Relaxed structures from a DFT study of one Rh atom on free-standing pristine monolayer 1H-MoSe2

They can include metastable forms and reference structures, such as a clean host or a free molecule. Learned potentials proposed many of the starting structures, and made any amorphous part.

A slab (Mo27RhSe54, net moment 3 μB), relaxed in r2SCAN+rVV10:
82
Lattice="14.8664 8.5831 0 -14.8664 8.5831 0 0 0 17" pbc="T T F"
Se 1.647 0.958 6.238
Se -6.607 3.813 6.218
Se -3.301 3.794 6.241
Se -0.006 3.793 6.241
Se 3.3 3.812 6.218
Se 6.612 3.819 6.214
Se -11.568 6.679 6.226
Se -8.256 6.676 6.207
Se -4.949 6.674 6.214
Se -1.653 6.663 6.227
Se 1.643 6.674 6.214
Se 4.95 6.676 6.207
Se 8.262 6.68 6.226
Se -9.913 9.542 6.215
Se -6.604 9.54 6.211
Se -3.296 9.542 6.228
Se -0.01 9.542 6.228
Se 3.298 9.539 6.211
Se 6.607 9.542 6.215
Se 9.912 9.542 6.237
Se -4.946 12.407 6.235
Se 1.641 12.406 6.235
Se 4.948 12.402 6.214
Se 11.589 6.697 6.314
Se 13.213 9.488 6.327
Se -1.653 12.416 6.259
Se -0.028 15.28 6.314
Mo 0.03 1.901 7.922
Mo 3.309 1.91 7.887
Mo -8.261 4.771 7.869
Mo -4.961 4.773 7.878
Mo -1.653 4.762 7.896
Mo 1.654 4.773 7.879
Mo 4.955 4.771 7.869
Mo 8.254 4.769 7.884
Mo -9.899 7.631 7.871
Mo -6.605 7.629 7.867
Mo -3.304 7.628 7.879
Mo -0.002 7.628 7.879
Mo 3.299 7.629 7.867
Mo 6.593 7.631 7.87
Mo -13.184 7.651 7.906
Mo 9.878 7.653 7.905
Mo -8.257 10.492 7.87
Mo -4.96 10.486 7.879
Mo -1.653 10.493 7.899
Mo 1.654 10.485 7.879
Mo 4.951 10.492 7.87
Mo 8.25 10.494 7.886
Mo 11.529 10.484 7.921
Mo -3.315 13.339 7.926
Mo 0.01 13.338 7.926
Mo 3.307 13.351 7.884
Mo -1.652 16.195 8.004
Se -6.617 3.824 9.535
Se 3.311 3.824 9.535
Se 6.599 3.813 9.532
Se -11.523 6.676 9.544
Se -8.251 6.677 9.527
Se -4.961 6.681 9.533
Se -1.653 6.679 9.541
Se 1.655 6.681 9.533
Se 4.945 6.676 9.527
Se 8.218 6.676 9.544
Se -9.898 9.538 9.532
Se -6.613 9.53 9.53
Se -3.31 9.531 9.542
Se 0.004 9.531 9.542
Se 3.307 9.53 9.53
Se 6.591 9.537 9.532
Se 4.962 12.395 9.532
Se -3.324 3.836 9.552
Se 0.017 3.836 9.553
Se -13.183 9.544 9.573
Se 9.876 9.545 9.573
Se -4.984 12.372 9.553
Se -1.652 12.39 9.576
Se 1.679 12.371 9.554
Se -1.655 1.092 9.679
Se 11.402 6.619 9.654
Se 0.16 15.198 9.654
Rh -1.651 16.174 10.793

A slab (Mo27RhSe54, net moment 3 μB), relaxed in r2SCAN+rVV10:
82
Lattice="14.8664 8.5831 0 -14.8664 8.5831 0 0 0 17" pbc="T T F"
Se -0.001 3.829 6.039
Se -1.657 6.678 6.05
Se 1.654 6.678 6.05
Se -3.312 9.533 6.05
Se -0.001 9.535 6.046
Se -1.663 12.389 6.043
Se 1.66 12.389 6.043
Se 1.658 0.956 6.059
Se -3.312 3.815 6.055
Se 3.309 3.816 6.055
Se 6.609 3.815 6.059
Se -11.563 6.675 6.057
Se -8.266 6.678 6.061
Se -4.963 6.677 6.055
Se 4.961 6.677 6.055
Se 8.263 6.678 6.061
Se 11.56 6.675 6.056
Se -9.912 9.541 6.061
Se -6.611 9.537 6.058
Se 3.31 9.534 6.05
Se 6.609 9.538 6.058
Se 9.909 9.541 6.061
Se 13.206 9.539 6.059
Se -4.957 12.398 6.056
Se 4.955 12.399 6.057
Se 8.255 12.398 6.06
Se -0.001 15.249 6.052
Mo -3.315 1.916 7.719
Mo -0.001 1.927 7.695
Mo 3.313 1.916 7.718
Mo -8.263 4.769 7.718
Mo -4.96 4.773 7.716
Mo -1.653 4.771 7.708
Mo 1.651 4.771 7.707
Mo 4.958 4.773 7.715
Mo 8.26 4.769 7.717
Mo -9.918 7.632 7.72
Mo -6.611 7.631 7.717
Mo -3.308 7.629 7.71
Mo -0.001 7.63 7.705
Mo 3.306 7.629 7.71
Mo 6.609 7.631 7.717
Mo 9.916 7.632 7.72
Mo -8.259 10.491 7.719
Mo -4.957 10.49 7.713
Mo -1.657 10.485 7.704
Mo 1.655 10.485 7.704
Mo 4.955 10.49 7.714
Mo 8.256 10.491 7.719
Mo -0.001 13.327 7.688
Mo -3.305 13.352 7.713
Mo 3.302 13.352 7.714
Mo -1.651 16.203 7.707
Mo 1.648 16.203 7.707
Se -1.619 0.95 9.38
Se 1.617 0.951 9.381
Se -6.61 3.817 9.375
Se -3.306 3.825 9.371
Se -0.001 3.823 9.365
Se 3.304 3.825 9.37
Se 6.608 3.817 9.375
Se -8.264 6.677 9.376
Se -4.958 6.679 9.373
Se -1.652 6.678 9.366
Se 1.65 6.678 9.365
Se 4.956 6.679 9.373
Se 8.262 6.677 9.375
Se -9.91 9.54 9.378
Se -6.606 9.538 9.375
Se -3.303 9.536 9.368
Se -0.001 9.536 9.361
Se 3.301 9.535 9.368
Se 6.604 9.538 9.375
Se 9.908 9.539 9.378
Se -4.953 12.397 9.373
Se -1.649 12.39 9.361
Se 1.646 12.39 9.362
Se 4.951 12.397 9.373
Se -0.002 15.249 9.407
Se -3.297 15.259 9.377
Se 3.294 15.259 9.378
Rh 0 17.132 10.961

A slab (Mo27RhSe54, net moment 1 μB), relaxed in r2SCAN+rVV10:
82
Lattice="14.8664 8.5831 0 -14.8664 8.5831 0 0 0 17" pbc="T T F"
Se -6.579 3.807 6.228
Se 3.325 3.798 6.239
Se -11.559 6.678 6.241
Se -8.251 6.67 6.227
Se -4.936 6.654 6.228
Se -1.631 6.651 6.234
Se 1.672 6.66 6.226
Se 4.978 6.661 6.216
Se 8.285 6.667 6.215
Se -9.913 9.532 6.242
Se -6.594 9.519 6.214
Se -3.285 9.52 6.211
Se 0.02 9.518 6.214
Se 3.325 9.529 6.207
Se 6.631 9.527 6.211
Se 9.944 9.53 6.236
Se -8.244 12.386 6.219
Se -4.939 12.383 6.207
Se -1.629 12.384 6.215
Se 1.67 12.389 6.218
Se 4.978 12.393 6.214
Se -3.28 15.249 6.226
Se 0.024 15.246 6.237
Se -1.6 0.956 6.315
Se 1.628 0.966 6.328
Se -3.269 3.794 6.259
Se 0.024 3.769 6.314
Mo 3.333 1.926 7.923
Mo -8.241 4.758 7.879
Mo -4.934 4.755 7.899
Mo -1.639 4.774 7.925
Mo 1.705 4.775 7.906
Mo 4.98 4.761 7.887
Mo -9.897 7.621 7.896
Mo -6.59 7.618 7.879
Mo -3.288 7.623 7.879
Mo 0.021 7.622 7.884
Mo 3.331 7.628 7.871
Mo 6.629 7.62 7.87
Mo 9.928 7.614 7.885
Mo -8.234 10.48 7.879
Mo -4.939 10.476 7.867
Mo -1.633 10.475 7.869
Mo 1.673 10.477 7.869
Mo 4.976 10.481 7.867
Mo 8.272 10.478 7.88
Mo 11.566 10.477 7.927
Mo -6.586 13.339 7.87
Mo -3.29 13.327 7.87
Mo 0.018 13.331 7.886
Mo 3.325 13.334 7.878
Mo -1.628 16.161 7.906
Mo 1.649 16.175 7.921
Mo 0.005 1.905 8.005
Se -8.237 6.662 9.542
Se -4.939 6.672 9.542
Se 1.691 6.7 9.544
Se 4.982 6.676 9.533
Se 8.272 6.659 9.533
Se -6.581 9.526 9.533
Se -3.288 9.533 9.529
Se 0.021 9.533 9.532
Se 3.328 9.533 9.527
Se 6.618 9.524 9.53
Se -8.228 12.389 9.535
Se -4.94 12.378 9.527
Se -1.64 12.373 9.532
Se 1.675 12.374 9.534
Se 4.978 12.38 9.533
Se 8.271 12.385 9.542
Se -3.304 15.212 9.544
Se -3.291 3.808 9.576
Se 3.345 3.828 9.574
Se -1.642 6.702 9.553
Se -9.865 9.53 9.554
Se 9.894 9.515 9.554
Se 0.01 15.213 9.573
Se 3.331 15.22 9.553
Se 0.047 3.973 9.654
Se 13.104 9.415 9.656
Se -13.077 9.453 9.679
Rh -0.014 1.917 10.793

A slab (Mo27RhSe54, net moment 3 μB), relaxed in r2SCAN+rVV10:
82
Lattice="14.8664 8.5831 0 -14.8664 8.5831 0 0 0 17" pbc="T T F"
Se -13.09 9.464 6.554
Se 3.311 9.56 6.638
Se -8.27 12.385 6.647
Se -4.972 12.379 6.639
Se 1.656 12.412 6.647
Se -6.547 3.809 6.744
Se 3.27 3.837 6.709
Se -4.921 6.625 6.744
Se -8.228 6.656 6.678
Se 1.643 6.693 6.722
Se 4.957 6.673 6.655
Se 8.254 6.675 6.671
Se 11.543 6.674 6.723
Se -9.886 9.528 6.659
Se -6.599 9.502 6.658
Se -3.301 9.516 6.68
Se -0.003 9.54 6.671
Se 6.625 9.544 6.68
Se -1.65 12.397 6.655
Se 4.989 12.406 6.658
Se 3.323 15.241 6.659
Se -0.037 15.276 6.71
Se -1.648 6.66 6.774
Se 9.926 9.54 6.774
Se 0.001 3.866 6.882
Se 13.169 9.51 6.883
Se -3.21 3.76 6.98
Mo 0.184 1.8 8.275
Mo 4.965 4.763 8.322
Mo -13.186 7.615 8.324
Mo -9.891 7.616 8.317
Mo 6.594 7.619 8.324
Mo 3.332 7.676 8.313
Mo -11.536 10.472 8.324
Mo -8.243 10.48 8.311
Mo -4.969 10.484 8.312
Mo -1.65 10.506 8.324
Mo 1.66 10.513 8.307
Mo 4.953 10.504 8.311
Mo -6.623 13.332 8.307
Mo -3.331 13.303 8.314
Mo 0.008 13.345 8.322
Mo 3.32 13.341 8.311
Mo -8.249 4.761 8.35
Mo 1.704 4.853 8.446
Mo -6.597 7.622 8.35
Mo 9.853 7.6 8.387
Mo -3.304 7.659 8.392
Mo -0.004 7.692 8.386
Mo 8.232 10.475 8.392
Mo -1.7 16.125 8.447
Mo -4.959 4.769 8.459
Mo -1.604 4.953 8.62
Mo 11.425 10.356 8.621
Rh -1.075 2.527 9.927
Se 3.361 3.799 10.009
Se 8.196 6.619 9.999
Se -8.26 6.675 9.997
Se 4.955 6.673 9.977
Se 1.728 6.834 10.024
Se -13.13 9.487 10
Se -9.879 9.523 9.974
Se -6.608 9.54 9.984
Se 6.545 9.517 9.997
Se -3.318 9.599 9.997
Se 0.016 9.618 9.999
Se 3.312 9.577 9.971
Se -8.256 12.38 9.973
Se -4.987 12.369 9.971
Se -1.651 12.399 9.978
Se 1.667 12.403 9.973
Se 4.951 12.395 9.984
Se -3.404 15.113 10.024
Se 0.041 15.216 10.009
Se 3.331 15.236 9.974
Se -4.973 6.716 10.059
Se -1.669 6.901 10.147
Se 9.706 9.438 10.147
Se 8.214 12.391 10.059
Se -3.357 3.845 10.203
Se 0.169 4.429 10.445
Se 12.765 9.082 10.446

A slab (Mo27RhSe54, net moment 3 μB), relaxed in r2SCAN+rVV10:
82
Lattice="14.8664 8.5831 0 -14.8664 8.5831 0 0 0 17" pbc="T T F"
Se -9.674 9.392 6.743
Se -0.063 3.994 6.804
Se -8.181 6.59 6.832
Se 4.884 6.628 6.843
Se 8.174 6.629 6.84
Se -4.941 6.668 6.839
Se 11.478 6.663 6.836
Se -1.697 6.787 6.807
Se 1.612 6.83 6.763
Se -12.983 9.415 6.797
Se -6.537 9.512 6.836
Se 6.519 9.487 6.833
Se 9.721 9.458 6.785
Se 13.003 9.484 6.849
Se -3.305 9.586 6.831
Se -0.034 9.609 6.839
Se 3.267 9.563 6.838
Se 8.239 12.343 6.84
Se -8.293 12.359 6.842
Se -4.984 12.403 6.836
Se 1.638 12.426 6.842
Se 4.955 12.363 6.832
Se -1.669 12.45 6.843
Se 3.391 15.197 6.837
Se 3.214 3.71 6.922
Se -3.372 3.801 6.882
Se -0.009 15.311 6.858
Rh -0.995 2.378 8.502
Mo 1.364 2.559 8.501
Mo 4.922 4.723 8.5
Mo -5.001 4.762 8.5
Mo -1.724 4.963 8.501
Mo 1.594 5.088 8.5
Mo -9.785 7.554 8.5
Mo -6.569 7.601 8.5
Mo 6.523 7.587 8.5
Mo 9.8 7.602 8.5
Mo 13.126 7.584 8.5
Mo -3.315 7.69 8.5
Mo -0.036 7.706 8.5
Mo 3.254 7.657 8.5
Mo -11.182 10.182 8.5
Mo -8.185 10.436 8.5
Mo 8.159 10.421 8.5
Mo 11.264 10.367 8.501
Mo -4.938 10.507 8.5
Mo -1.675 10.547 8.5
Mo 1.625 10.526 8.5
Mo 4.915 10.475 8.5
Mo -6.655 13.316 8.5
Mo 3.329 13.319 8.5
Mo 6.614 13.288 8.5
Mo -3.351 13.363 8.5
Mo -0.009 13.391 8.5
Mo 1.752 16.131 8.5
Se 3.214 3.71 10.079
Se -3.373 3.801 10.12
Se -0.009 15.311 10.143
Se -0.062 3.995 10.198
Se -8.181 6.59 10.168
Se 4.884 6.628 10.157
Se 8.173 6.629 10.16
Se -4.941 6.668 10.162
Se 11.478 6.663 10.165
Se -1.697 6.788 10.194
Se 1.612 6.83 10.238
Se -12.983 9.415 10.204
Se -6.537 9.512 10.164
Se 6.519 9.487 10.168
Se 9.721 9.458 10.216
Se 13.001 9.483 10.153
Se -3.305 9.586 10.17
Se -0.033 9.609 10.162
Se 3.267 9.563 10.162
Se 8.238 12.343 10.161
Se -8.293 12.359 10.158
Se -4.985 12.403 10.164
Se 1.638 12.426 10.159
Se 4.955 12.363 10.169
Se -1.669 12.45 10.157
Se 3.391 15.197 10.164
Se -9.674 9.392 10.257

A slab (Mo27RhSe54, net moment 3 μB), relaxed in r2SCAN+rVV10:
82
Lattice="14.8664 8.5831 0 -14.8664 8.5831 0 0 0 17" pbc="T T F"
Se 11.435 6.603 6.553
Se -4.964 6.699 6.638
Se 3.318 9.518 6.638
Se 6.616 9.525 6.646
Se -3.31 9.551 6.646
Se -3.297 3.832 6.722
Se 3.267 3.764 6.743
Se 6.574 3.796 6.676
Se 4.945 6.641 6.656
Se -8.279 6.683 6.679
Se -1.651 6.679 6.67
Se 1.647 6.656 6.679
Se 8.232 6.667 6.658
Se -9.974 9.531 6.743
Se -6.643 9.546 6.656
Se -0.004 9.536 6.655
Se 9.942 9.559 6.709
Se -4.976 12.38 6.658
Se -1.617 12.415 6.71
Se 1.67 12.396 6.723
Se 4.958 12.398 6.67
Se 8.256 12.395 6.654
Se -0.007 3.799 6.773
Se 3.287 15.262 6.773
Se -1.655 1.005 6.882
Se 0.042 15.232 6.884
Se 1.556 0.898 6.979
Mo -4.985 4.816 8.313
Mo 4.943 4.761 8.349
Mo 8.237 4.756 8.315
Mo 13.027 7.523 8.276
Mo -6.607 7.643 8.31
Mo -0.004 7.645 8.323
Mo 3.315 7.624 8.31
Mo 6.589 7.619 8.31
Mo 9.882 7.611 8.323
Mo -3.314 7.652 8.306
Mo 1.677 10.442 8.313
Mo -8.272 10.484 8.349
Mo -4.974 10.48 8.31
Mo -1.662 10.484 8.322
Mo 4.969 10.471 8.306
Mo 8.248 10.485 8.322
Mo -3.334 13.337 8.324
Mo 6.618 13.342 8.323
Mo -3.358 1.992 8.446
Mo -1.65 4.832 8.386
Mo 1.65 4.798 8.39
Mo -9.886 7.614 8.39
Mo 0.046 13.263 8.447
Mo 3.359 13.323 8.386
Mo 3.304 1.908 8.458
Mo -0.05 2.093 8.62
Mo 1.789 16.078 8.62
Rh 14.288 8.248 9.925
Se 6.606 3.814 9.995
Se -3.382 3.973 10.023
Se 11.475 6.626 10
Se -8.199 6.657 9.996
Se -4.966 6.717 9.97
Se 1.665 6.738 9.996
Se 4.954 6.68 9.983
Se 8.224 6.662 9.972
Se -1.67 6.757 9.999
Se -6.605 9.534 9.983
Se -3.322 9.542 9.972
Se -0.003 9.537 9.977
Se 3.333 9.508 9.971
Se 6.602 9.519 9.972
Se 9.851 9.521 10.009
Se 1.75 12.251 10.024
Se 5.016 12.342 9.999
Se -4.985 12.376 9.973
Se -1.695 12.355 10.009
Se 8.258 12.396 9.977
Se 3.319 3.856 10.057
Se 0.016 4.04 10.146
Se -11.359 6.578 10.147
Se -9.868 9.53 10.057
Se 1.703 0.984 10.202
Se -1.823 1.568 10.445
Se 0.449 14.804 10.447

A slab (Mo27RhSe54, net moment 3 μB), relaxed in r2SCAN+rVV10:
82
Lattice="14.8664 8.5831 0 -14.8664 8.5831 0 0 0 17" pbc="T T F"
Se 8.02 6.531 6.743
Se -1.591 1.133 6.804
Se 3.287 3.807 6.84
Se 0.043 3.925 6.808
Se -3.266 3.969 6.763
Se -11.375 6.597 6.786
Se -8.173 6.626 6.834
Se 11.328 6.554 6.797
Se -4.921 6.701 6.839
Se -1.621 6.748 6.84
Se 1.65 6.725 6.832
Se 4.882 6.65 6.837
Se -9.892 9.482 6.841
Se -6.61 9.502 6.833
Se 3.33 9.542 6.837
Se 6.638 9.498 6.842
Se -3.292 9.565 6.842
Se 0.015 9.589 6.844
Se -8.34 12.312 6.833
Se -5.046 12.336 6.836
Se 8.328 12.35 6.844
Se 1.734 12.385 6.837
Se 5.038 12.351 6.841
Se 0.211 15.206 6.849
Se 9.998 9.432 6.921
Se -13.147 9.523 6.882
Se -1.645 12.45 6.859
Mo 0.07 2.1 8.501
Mo -3.248 2.226 8.5
Mo -8.177 4.725 8.501
Mo 4.914 4.74 8.501
Mo 8.13 4.693 8.5
Mo -4.908 4.795 8.501
Mo -1.618 4.845 8.501
Mo 1.66 4.828 8.501
Mo 9.528 7.321 8.5
Mo -12.917 7.507 8.501
Mo -9.813 7.56 8.501
Mo -6.569 7.614 8.501
Mo 3.284 7.645 8.501
Mo 6.53 7.574 8.5
Mo -3.279 7.665 8.501
Mo 0.021 7.686 8.501
Mo 11.848 8.281 8.5
Mo -8.268 10.427 8.501
Mo 8.29 10.445 8.5
Mo -11.519 10.484 8.502
Mo -4.984 10.458 8.501
Mo -1.646 10.53 8.501
Mo 1.696 10.502 8.501
Mo 5 10.454 8.501
Mo -3.408 13.27 8.5
Mo 0.087 13.308 8.501
Mo 3.412 13.324 8.501
Rh -0.66 16.682 8.501
Se 9.998 9.431 10.078
Se -13.147 9.523 10.121
Se -1.646 12.451 10.142
Se -1.592 1.133 10.198
Se 3.287 3.807 10.163
Se 0.043 3.925 10.194
Se -3.266 3.969 10.238
Se -11.375 6.597 10.217
Se -8.172 6.625 10.169
Se 11.328 6.554 10.204
Se -4.921 6.701 10.163
Se -1.621 6.748 10.163
Se 1.65 6.725 10.171
Se 4.882 6.651 10.165
Se -9.892 9.482 10.162
Se -6.609 9.502 10.169
Se 3.33 9.542 10.165
Se 6.638 9.497 10.159
Se -3.292 9.566 10.16
Se 0.014 9.589 10.158
Se -8.339 12.312 10.169
Se -5.046 12.336 10.164
Se 8.328 12.349 10.157
Se 1.734 12.385 10.166
Se 5.039 12.351 10.161
Se 0.211 15.206 10.154
Se 8.02 6.531 10.257

A slab (Mo27RhSe54, net moment 3 μB), relaxed in r2SCAN+rVV10:
82
Lattice="14.8664 8.5831 0 -14.8664 8.5831 0 0 0 17" pbc="T T F"
Se 0.503 14.978 6.443
Se 1.634 1.007 6.935
Se -11.36 6.608 6.893
Se 1.814 12.26 6.889
Se -1.703 12.405 6.95
Se 3.294 3.818 7.015
Se -3.286 3.946 7.045
Se -0.005 3.899 7.042
Se -8.176 6.626 7.007
Se 8.158 6.591 7.049
Se -1.637 6.73 7.039
Se 1.666 6.694 7.018
Se -9.894 9.512 6.975
Se -6.618 9.513 7.022
Se -3.313 9.549 7.018
Se 0.026 9.539 6.975
Se 3.388 9.488 7.007
Se 5.086 12.322 6.987
Se -8.299 12.358 7.041
Se -5.043 12.354 7.036
Se -1.627 1.079 7.077
Se 4.953 6.65 7.056
Se -4.935 6.694 7.057
Se 6.709 9.492 7.095
Se 8.348 12.333 7.095
Se -3.375 15.174 7.105
Se 10.075 9.437 7.32
Rh -1.084 15.928 7.954
Mo 0.141 13.348 8.417
Mo 1.73 16.121 8.413
Mo -9.85 7.598 8.626
Mo -11.563 10.449 8.621
Mo -1.616 10.515 8.623
Mo 1.709 10.458 8.624
Mo 3.397 13.296 8.572
Mo 0.033 2.006 8.696
Mo -8.202 4.738 8.692
Mo 4.928 4.73 8.7
Mo 1.658 4.801 8.685
Mo -1.641 4.865 8.736
Mo -6.6 7.629 8.693
Mo 3.307 7.619 8.691
Mo -3.284 7.674 8.7
Mo 0.027 7.675 8.674
Mo -8.287 10.445 8.677
Mo -4.987 10.469 8.69
Mo 5.011 10.455 8.691
Mo -6.689 13.29 8.74
Mo -3.409 13.252 8.71
Mo -4.93 4.823 8.755
Mo 6.574 7.58 8.755
Mo 8.295 10.47 8.804
Mo -3.225 2.277 8.866
Mo 9.637 7.372 8.866
Mo 11.946 8.369 9
Se 0.005 15.26 9.997
Se -13.222 9.418 10.209
Se 1.682 12.42 10.197
Se -1.546 12.477 10.202
Se 3.298 15.225 10.193
Se 3.275 3.748 10.324
Se -8.255 6.658 10.335
Se 1.653 6.704 10.349
Se -9.947 9.48 10.308
Se 3.319 9.54 10.332
Se -3.26 9.597 10.325
Se 0.031 9.598 10.306
Se 4.973 12.387 10.316
Se -6.591 3.829 10.408
Se 0.042 3.891 10.367
Se 4.889 6.631 10.376
Se -4.949 6.757 10.377
Se -1.61 6.783 10.368
Se -6.635 9.517 10.352
Se 6.604 9.516 10.408
Se -8.336 12.309 10.371
Se -5.02 12.313 10.389
Se -3.29 4.071 10.53
Se 8.047 6.536 10.53
Se 9.955 9.509 10.466
Se -1.602 1.228 10.557
Se -3.503 15.083 10.557

A slab (Mo27RhSe54, net moment 3 μB), relaxed in r2SCAN+rVV10:
82
Lattice="14.8664 8.5831 0 -14.8664 8.5831 0 0 0 17" pbc="T T F"
Se 3.305 3.827 6.046
Se 6.607 3.815 6.047
Se 11.549 6.669 6.041
Se -9.899 9.533 6.043
Se -1.659 0.959 6.06
Se 1.659 0.959 6.054
Se -6.61 3.817 6.059
Se -3.308 3.814 6.061
Se -0.001 3.814 6.061
Se -11.561 6.674 6.055
Se -8.259 6.674 6.056
Se -4.955 6.674 6.059
Se -1.652 6.669 6.064
Se 1.649 6.674 6.06
Se 4.953 6.683 6.052
Se 8.254 6.678 6.051
Se -6.601 9.533 6.051
Se -3.301 9.531 6.057
Se 0 9.533 6.062
Se 3.299 9.538 6.06
Se 6.601 9.541 6.055
Se 9.904 9.541 6.054
Se -4.955 12.394 6.051
Se -1.648 12.392 6.059
Se 1.646 12.396 6.063
Se 4.95 12.4 6.061
Se 0 15.252 6.061
Mo 0.007 1.908 7.711
Mo 3.325 1.918 7.69
Mo -8.262 4.77 7.717
Mo -4.958 4.77 7.719
Mo -1.652 4.761 7.722
Mo 1.65 4.766 7.717
Mo 4.957 4.774 7.706
Mo 8.258 4.768 7.706
Mo -13.206 7.636 7.707
Mo -9.911 7.629 7.713
Mo -6.607 7.629 7.714
Mo -3.304 7.626 7.719
Mo 0 7.627 7.72
Mo 3.302 7.629 7.716
Mo 6.604 7.632 7.711
Mo 9.907 7.628 7.708
Mo 13.195 7.622 7.696
Mo -8.252 10.49 7.705
Mo -4.954 10.488 7.712
Mo -1.654 10.485 7.718
Mo 1.65 10.489 7.722
Mo 4.951 10.492 7.717
Mo 8.251 10.491 7.715
Mo 11.547 10.495 7.716
Mo -0.003 13.34 7.723
Mo -3.307 13.351 7.709
Mo 3.298 13.355 7.72
Se -3.31 3.814 9.378
Se 0.002 3.805 9.382
Se 3.312 3.814 9.364
Se 6.607 3.815 9.363
Se -11.566 6.682 9.377
Se -8.261 6.679 9.373
Se -4.959 6.677 9.376
Se -1.652 6.671 9.378
Se 1.653 6.672 9.376
Se 4.957 6.675 9.37
Se 8.256 6.674 9.366
Se 11.554 6.672 9.367
Se -13.203 9.538 9.408
Se -9.905 9.543 9.362
Se -6.607 9.538 9.369
Se -3.307 9.534 9.375
Se -0.002 9.533 9.378
Se 3.303 9.534 9.377
Se 6.602 9.536 9.373
Se 9.9 9.534 9.37
Se 13.225 9.51 9.386
Se -4.959 12.398 9.367
Se -1.661 12.392 9.374
Se 1.651 12.395 9.38
Se 4.952 12.401 9.376
Se 8.255 12.397 9.375
Se -0.013 15.296 9.38
Rh 0.023 0.032 10.959

A slab (Mo27RhSe54, net moment 3 μB), relaxed in r2SCAN+rVV10:
82
Lattice="14.8664 8.5831 0 -14.8664 8.5831 0 0 0 17" pbc="T T F"
Se -4.965 6.68 6.335
Se 4.965 6.678 6.34
Se -6.601 9.544 6.34
Se -3.305 9.53 6.338
Se -0.002 9.521 6.342
Se 3.302 9.527 6.335
Se 6.601 9.54 6.339
Se 8.244 12.404 6.342
Se -3.3 3.82 6.368
Se 3.301 3.823 6.371
Se 6.622 3.824 6.351
Se -1.649 6.649 6.358
Se 1.647 6.648 6.359
Se -8.287 6.686 6.359
Se 8.287 6.685 6.369
Se -9.905 9.531 6.371
Se 9.907 9.526 6.374
Se -4.934 12.419 6.369
Se -1.663 12.401 6.374
Se 1.658 12.4 6.368
Se 4.934 12.415 6.358
Se 1.623 0.938 6.53
Se -0.002 3.748 6.453
Se 11.625 6.712 6.481
Se 13.239 9.518 6.528
Se -0.005 15.291 6.528
Se 3.244 15.291 6.455
Mo -3.363 1.945 8.043
Mo 3.366 1.944 8.042
Mo -8.268 4.773 8.009
Mo -4.975 4.785 8.002
Mo -1.661 4.775 8.05
Mo 4.971 4.785 8.009
Mo 8.267 4.773 8.02
Mo -6.61 7.636 7.999
Mo -3.309 7.625 7.998
Mo -0.001 7.621 8.009
Mo 3.307 7.625 7.999
Mo 6.608 7.636 8.004
Mo -8.238 10.497 8.009
Mo -4.95 10.49 8.004
Mo -1.656 10.468 8.005
Mo 1.655 10.467 8.002
Mo 4.948 10.489 7.998
Mo 8.237 10.498 8.005
Mo 0.002 13.283 8.044
Mo 1.658 4.773 8.052
Mo -9.904 7.634 8.053
Mo 9.9 7.638 8.065
Mo -3.302 13.338 8.065
Mo 3.304 13.341 8.05
Mo -0.012 1.918 8.199
Mo 13.233 7.64 8.224
Mo 1.651 16.199 8.201
Se -6.622 3.825 9.662
Se 6.617 3.821 9.669
Se -3.354 3.869 9.69
Se 3.346 3.863 9.694
Se -8.238 6.672 9.678
Se -4.965 6.688 9.658
Se -1.661 6.697 9.677
Se 1.658 6.697 9.677
Se 4.961 6.689 9.662
Se 8.233 6.674 9.688
Se -6.593 9.536 9.662
Se -3.309 9.521 9.66
Se 0.001 9.52 9.662
Se 3.308 9.523 9.657
Se 6.59 9.541 9.66
Se -9.848 9.551 9.694
Se 9.843 9.561 9.697
Se -1.665 12.328 9.697
Se 1.672 12.327 9.69
Se -4.97 12.377 9.688
Se 4.969 12.381 9.678
Se 1.847 1.068 9.828
Se -0.002 3.878 9.76
Se 11.514 6.648 9.763
Se 3.357 15.226 9.76
Se -1.878 1.097 9.873
Se 0.009 14.989 9.877
Rh 14.853 8.574 10.665

A slab (Mo27RhSe54, net moment 3 μB), relaxed in r2SCAN+rVV10:
82
Lattice="14.8664 8.5831 0 -14.8664 8.5831 0 0 0 17" pbc="T T F"
Se -0.061 4.086 6.444
Se -13.011 9.367 6.443
Se 3.249 3.801 6.533
Se 1.629 6.939 6.47
Se -9.704 9.408 6.469
Se -8.195 6.597 6.631
Se 4.931 6.7 6.591
Se -1.7 6.784 6.61
Se -6.548 9.501 6.622
Se -3.314 9.581 6.647
Se 3.29 9.628 6.623
Se -0.047 9.658 6.628
Se -8.263 12.387 6.591
Se 3.341 15.195 6.632
Se -4.933 6.619 6.674
Se 8.234 6.677 6.684
Se 6.594 9.532 6.667
Se -4.981 12.414 6.664
Se 4.971 12.393 6.65
Se 8.289 12.351 6.693
Se -1.691 12.468 6.692
Se 1.601 12.466 6.676
Se -3.296 3.694 6.797
Se 11.529 6.709 6.807
Se 9.907 9.51 6.803
Se -0.107 15.335 6.791
Se -1.661 0.959 7.003
Mo 1.266 2.647 8
Mo 1.559 5.144 8.134
Mo -11.29 10.249 8.133
Mo 4.912 4.758 8.196
Mo 3.269 7.693 8.244
Mo -8.233 10.451 8.244
Mo 8.196 4.745 8.307
Mo -1.694 4.919 8.29
Mo -9.841 7.583 8.263
Mo -6.587 7.601 8.299
Mo 6.541 7.61 8.308
Mo -3.315 7.678 8.309
Mo -0.02 7.742 8.259
Mo -4.968 10.495 8.306
Mo -1.685 10.548 8.322
Mo 1.625 10.544 8.3
Mo 4.936 10.503 8.308
Mo 3.321 13.34 8.314
Mo 6.625 13.316 8.325
Mo 1.714 16.144 8.303
Mo -4.96 4.736 8.376
Mo 9.808 7.587 8.427
Mo 8.195 10.468 8.375
Mo -3.369 13.325 8.373
Mo -0.044 13.383 8.379
Mo 13.089 7.619 8.587
Mo 11.482 10.382 8.583
Rh -0.539 1.569 9.047
Se 3.127 3.733 9.68
Se 6.499 3.781 9.904
Se -0.046 3.929 9.896
Se 4.858 6.621 9.905
Se -13.126 9.462 9.922
Se -6.61 9.521 9.942
Se 3.275 9.562 9.944
Se -3.28 3.866 10.05
Se -11.495 6.649 9.957
Se -8.228 6.647 9.96
Se 8.121 6.611 10.012
Se -4.948 6.689 9.981
Se -1.654 6.783 9.963
Se 1.621 6.816 9.951
Se -9.814 9.466 9.954
Se 6.516 9.499 9.992
Se -3.327 9.568 9.977
Se -0.023 9.601 9.959
Se -5.048 12.361 9.992
Se -1.689 12.406 10.025
Se 1.652 12.415 9.985
Se 4.956 12.387 9.981
Se 8.24 12.385 10.024
Se 9.703 9.476 10.11
Se -3.471 15.128 10.106
Se 0.048 15.258 10.065
Se 12.712 9.253 10.557
